Relaxed structures from a DFT study of atomic Si adsorbed on Si-terminated tetragonal MoSi2(112) precovered with 7.3 Si per nm²

They can include metastable forms and reference structures, such as a clean host or a free molecule. Learned potentials proposed many of the starting structures, and made any amorphous part.

A slab (Mo24Si70), relaxed in rev-vdW-DF2 with the first 48 atoms held:
94
Lattice="12.8556 0 0 -3.222 9.6417 0 0 0 25" pbc="T T F"
Si 3.178 3.18 6
Si 9.606 3.18 6
Si -0.039 6.394 6
Si 6.389 6.394 6
Si 3.172 9.608 6
Si 9.6 9.608 6
Si 5.609 2.397 6.673
Si 12.036 2.397 6.673
Si 2.392 5.611 6.673
Si 8.82 5.611 6.673
Si -0.825 8.825 6.673
Si 5.603 8.825 6.673
Mo 1.581 1.583 7.321
Mo 8.009 1.583 7.321
Mo 4.793 4.797 7.321
Mo 11.22 4.797 7.321
Mo 1.576 8.011 7.321
Mo 8.004 8.011 7.321
Si 3.982 0.769 7.968
Si 10.41 0.769 7.968
Si 0.765 3.983 7.968
Si 7.193 3.983 7.968
Si 3.977 7.197 7.968
Si 10.404 7.197 7.968
Si 3.196 3.199 8.641
Si 9.624 3.199 8.641
Si -0.02 6.413 8.641
Si 6.407 6.413 8.641
Si 3.191 9.627 8.641
Si 9.619 9.627 8.641
Mo 5.597 2.385 9.289
Mo 12.024 2.385 9.289
Mo 2.38 5.599 9.289
Mo 8.808 5.599 9.289
Mo -0.836 8.813 9.289
Mo 5.591 8.813 9.289
Si 1.57 1.571 9.937
Si 7.997 1.571 9.937
Si 4.781 4.785 9.937
Si 11.209 4.785 9.937
Si 1.564 7.999 9.937
Si 7.992 7.999 9.937
Si 4 0.787 10.609
Si 10.428 0.787 10.609
Si 0.784 4.001 10.609
Si 7.212 4.001 10.609
Si 3.995 7.215 10.609
Si 10.423 7.215 10.609
Mo 3.179 3.186 11.265
Mo 9.607 3.186 11.265
Mo -0.03 6.398 11.315
Mo 6.397 6.398 11.315
Mo 3.174 9.619 11.283
Mo 9.602 9.619 11.283
Si -0.845 8.824 11.927
Si 5.582 8.824 11.927
Si 5.593 2.382 11.951
Si 12.021 2.382 11.951
Si 2.387 5.585 11.958
Si 8.815 5.585 11.958
Si 1.577 1.572 12.542
Si 8.005 1.572 12.541
Si 4.777 4.796 12.538
Si 11.205 4.796 12.538
Si 1.599 8.024 12.493
Si 8.027 8.024 12.493
Mo 3.987 0.777 13.209
Mo 10.415 0.778 13.209
Mo 3.997 7.255 13.243
Mo 10.425 7.255 13.243
Mo 0.824 4.005 13.28
Mo 7.252 4.006 13.28
Si 3.222 3.178 13.786
Si 9.65 3.179 13.786
Si 6.385 0.017 13.86
Si 12.812 0.017 13.861
Si -0.024 6.371 13.858
Si 6.404 6.371 13.858
Si -0.721 8.689 14.595
Si 5.707 8.688 14.594
Si 2.389 5.632 14.67
Si 8.819 5.633 14.67
Si 0.981 1.995 14.966
Si 7.409 1.995 14.966
Si -1.301 4.273 14.961
Si 5.126 4.274 14.961
Si 1.652 7.964 15.088
Si 8.08 7.963 15.088
Si 5.014 1.907 15.352
Si 11.441 1.907 15.352
Si 2.906 0.907 15.909
Si 9.334 0.905 15.909
Si 4.246 6.314 15.941
Si 10.677 6.314 15.94

A slab (Mo24Si70), relaxed in rev-vdW-DF2 with the first 48 atoms held:
94
Lattice="12.8556 0 0 -3.222 9.6417 0 0 0 25" pbc="T T F"
Si 3.178 3.18 6
Si 9.606 3.18 6
Si -0.039 6.394 6
Si 6.389 6.394 6
Si 3.172 9.608 6
Si 9.6 9.608 6
Si 5.609 2.397 6.673
Si 12.036 2.397 6.673
Si 2.392 5.611 6.673
Si 8.82 5.611 6.673
Si -0.825 8.825 6.673
Si 5.603 8.825 6.673
Mo 1.581 1.583 7.321
Mo 8.009 1.583 7.321
Mo 4.793 4.797 7.321
Mo 11.22 4.797 7.321
Mo 1.576 8.011 7.321
Mo 8.004 8.011 7.321
Si 3.982 0.769 7.968
Si 10.41 0.769 7.968
Si 0.765 3.983 7.968
Si 7.193 3.983 7.968
Si 3.977 7.197 7.968
Si 10.404 7.197 7.968
Si 3.196 3.199 8.641
Si 9.624 3.199 8.641
Si -0.02 6.413 8.641
Si 6.407 6.413 8.641
Si 3.191 9.627 8.641
Si 9.619 9.627 8.641
Mo 5.597 2.385 9.289
Mo 12.024 2.385 9.289
Mo 2.38 5.599 9.289
Mo 8.808 5.599 9.289
Mo -0.836 8.813 9.289
Mo 5.591 8.813 9.289
Si 1.57 1.571 9.937
Si 7.997 1.571 9.937
Si 4.781 4.785 9.937
Si 11.209 4.785 9.937
Si 1.564 7.999 9.937
Si 7.992 7.999 9.937
Si 4 0.787 10.609
Si 10.428 0.787 10.609
Si 0.784 4.001 10.609
Si 7.212 4.001 10.609
Si 3.995 7.215 10.609
Si 10.423 7.215 10.609
Mo 3.177 3.193 11.267
Mo 9.602 3.185 11.276
Mo -0.03 6.404 11.325
Mo 6.396 6.39 11.283
Mo 3.175 9.617 11.288
Mo 9.617 9.609 11.282
Si 5.615 2.383 11.944
Si 2.373 5.596 11.9
Si 8.821 5.588 11.938
Si -0.844 8.838 11.89
Si 12.011 2.365 11.976
Si 5.591 8.826 11.967
Si 1.596 1.576 12.535
Si 4.759 4.805 12.526
Si 11.213 4.802 12.535
Si 8.04 7.999 12.511
Si 8.017 1.533 12.579
Si 1.583 8.021 12.624
Mo 4.003 0.825 13.202
Mo 10.469 0.758 13.207
Mo -2.385 7.242 13.221
Mo 3.974 7.242 13.206
Mo 0.83 4.006 13.286
Mo 7.235 4.034 13.278
Si 0.004 0.073 13.843
Si 3.222 3.231 13.794
Si 9.62 3.156 13.793
Si 6.339 6.396 13.773
Si 3.169 9.619 13.85
Si -0.105 6.309 13.969
Si -0.368 8.6 14.403
Si 2.254 5.844 14.469
Si 8.723 5.753 14.566
Si -1.213 3.89 14.941
Si 1.107 1.948 14.973
Si 7.349 2.017 14.976
Si 5.101 4.32 14.97
Si 7.714 8.008 14.991
Si 5.271 8.178 15.221
Si 4.995 1.952 15.364
Si 9.279 0.769 15.532
Si 11.557 1.595 15.613
Si 10.716 6.039 15.686
Si 2.975 0.742 15.933
Si -2.789 8.375 15.886
Si 4.007 6.236 15.97

A slab (Mo24Si70), relaxed in rev-vdW-DF2 with the first 48 atoms held:
94
Lattice="12.8556 0 0 -3.222 9.6417 0 0 0 25" pbc="T T F"
Si 3.178 3.18 6
Si 9.606 3.18 6
Si -0.039 6.394 6
Si 6.389 6.394 6
Si 3.172 9.608 6
Si 9.6 9.608 6
Si 5.609 2.397 6.673
Si 12.036 2.397 6.673
Si 2.392 5.611 6.673
Si 8.82 5.611 6.673
Si -0.825 8.825 6.673
Si 5.603 8.825 6.673
Mo 1.581 1.583 7.321
Mo 8.009 1.583 7.321
Mo 4.793 4.797 7.321
Mo 11.22 4.797 7.321
Mo 1.576 8.011 7.321
Mo 8.004 8.011 7.321
Si 3.982 0.769 7.968
Si 10.41 0.769 7.968
Si 0.765 3.983 7.968
Si 7.193 3.983 7.968
Si 3.977 7.197 7.968
Si 10.404 7.197 7.968
Si 3.196 3.199 8.641
Si 9.624 3.199 8.641
Si -0.02 6.413 8.641
Si 6.407 6.413 8.641
Si 3.191 9.627 8.641
Si 9.619 9.627 8.641
Mo 5.597 2.385 9.289
Mo 12.024 2.385 9.289
Mo 2.38 5.599 9.289
Mo 8.808 5.599 9.289
Mo -0.836 8.813 9.289
Mo 5.591 8.813 9.289
Si 1.57 1.571 9.937
Si 7.997 1.571 9.937
Si 4.781 4.785 9.937
Si 11.209 4.785 9.937
Si 1.564 7.999 9.937
Si 7.992 7.999 9.937
Si 4 0.787 10.609
Si 10.428 0.787 10.609
Si 0.784 4.001 10.609
Si 7.212 4.001 10.609
Si 3.995 7.215 10.609
Si 10.423 7.215 10.609
Mo 3.2 3.178 11.258
Mo 9.598 3.188 11.277
Mo -0.052 6.41 11.325
Mo 6.401 6.403 11.325
Mo 3.176 9.616 11.281
Mo 9.615 9.613 11.267
Si 2.365 5.564 11.896
Si -0.838 8.824 11.885
Si 5.624 2.38 11.959
Si 12.016 2.377 11.971
Si 8.811 5.585 11.976
Si 5.567 8.824 11.99
Si 1.61 1.576 12.512
Si 4.789 4.805 12.544
Si 11.226 4.789 12.528
Si 8.011 8.052 12.462
Si 8.026 1.54 12.603
Si 1.556 8.011 12.624
Mo 4.018 0.789 13.177
Mo 10.484 0.778 13.208
Mo 0.828 4.009 13.226
Mo 3.934 7.191 13.16
Mo 7.274 4.044 13.346
Mo 10.387 7.27 13.264
Si 0.082 0.06 13.799
Si 9.674 3.148 13.797
Si 3.233 3.218 13.772
Si 3.148 9.598 13.826
Si 6.426 6.474 13.864
Si -0.154 6.329 13.989
Si 2.169 5.846 14.432
Si -0.546 8.662 14.452
Si 8.927 5.624 14.694
Si 1.214 1.958 14.927
Si 8.112 8.103 14.918
Si 7.449 1.889 15.046
Si -1.242 4.05 15.009
Si 5.122 4.288 14.975
Si 4.997 8.094 15.143
Si 5.049 1.902 15.284
Si 9.329 0.46 15.547
Si 11.782 1.656 15.479
Si 3.037 0.753 15.98
Si 3.901 6.139 15.961
Si -2.009 6.219 15.959
Si 7.921 9.55 17.036

A slab (Mo24Si70), relaxed in rev-vdW-DF2 with the first 48 atoms held:
94
Lattice="12.8556 0 0 -3.222 9.6417 0 0 0 25" pbc="T T F"
Si 3.178 3.18 6
Si 9.606 3.18 6
Si -0.039 6.394 6
Si 6.389 6.394 6
Si 3.172 9.608 6
Si 9.6 9.608 6
Si 5.609 2.397 6.673
Si 12.036 2.397 6.673
Si 2.392 5.611 6.673
Si 8.82 5.611 6.673
Si -0.825 8.825 6.673
Si 5.603 8.825 6.673
Mo 1.581 1.583 7.321
Mo 8.009 1.583 7.321
Mo 4.793 4.797 7.321
Mo 11.22 4.797 7.321
Mo 1.576 8.011 7.321
Mo 8.004 8.011 7.321
Si 3.982 0.769 7.968
Si 10.41 0.769 7.968
Si 0.765 3.983 7.968
Si 7.193 3.983 7.968
Si 3.977 7.197 7.968
Si 10.404 7.197 7.968
Si 3.196 3.199 8.641
Si 9.624 3.199 8.641
Si -0.02 6.413 8.641
Si 6.407 6.413 8.641
Si 3.191 9.627 8.641
Si 9.619 9.627 8.641
Mo 5.597 2.385 9.289
Mo 12.024 2.385 9.289
Mo 2.38 5.599 9.289
Mo 8.808 5.599 9.289
Mo -0.836 8.813 9.289
Mo 5.591 8.813 9.289
Si 1.57 1.571 9.937
Si 7.997 1.571 9.937
Si 4.781 4.785 9.937
Si 11.209 4.785 9.937
Si 1.564 7.999 9.937
Si 7.992 7.999 9.937
Si 4 0.787 10.609
Si 10.428 0.787 10.609
Si 0.784 4.001 10.609
Si 7.212 4.001 10.609
Si 3.995 7.215 10.609
Si 10.423 7.215 10.609
Mo 3.181 3.188 11.268
Mo 9.61 3.19 11.26
Mo -0.031 6.394 11.307
Mo 6.399 6.402 11.325
Mo 3.178 9.615 11.273
Mo 9.606 9.624 11.27
Si 12.035 2.394 11.946
Si 2.386 5.594 11.942
Si -0.846 8.82 11.907
Si 5.584 8.832 11.916
Si 5.598 2.367 11.955
Si 8.804 5.582 11.955
Si 1.59 1.563 12.534
Si 4.792 4.807 12.548
Si 11.211 4.809 12.533
Si 8.015 8.041 12.493
Si 7.993 1.553 12.556
Si 1.597 8.017 12.584
Mo 3.991 0.774 13.192
Mo 10.44 0.817 13.181
Mo 4.008 7.26 13.234
Mo 10.4 7.255 13.214
Mo 0.842 4.005 13.279
Mo 7.238 3.98 13.274
Si 12.842 0 13.84
Si 3.231 3.159 13.78
Si 9.641 3.176 13.782
Si -0.035 6.334 13.882
Si 3.103 9.568 13.927
Si 6.478 6.371 13.968
Si -0.539 8.567 14.461
Si 5.807 8.758 14.533
Si 8.832 5.575 14.643
Si 2.433 5.66 14.577
Si 1.098 1.898 14.978
Si 7.385 1.967 14.966
Si 5.09 4.182 14.964
Si -1.32 4.296 14.963
Si 8.185 7.961 15.077
Si 11.534 1.928 15.302
Si 5.006 1.83 15.365
Si 4.937 6.446 15.815
Si 2.833 7.614 15.763
Si 2.973 0.696 15.946
Si 9.38 0.969 15.872
Si 10.635 6.361 15.933
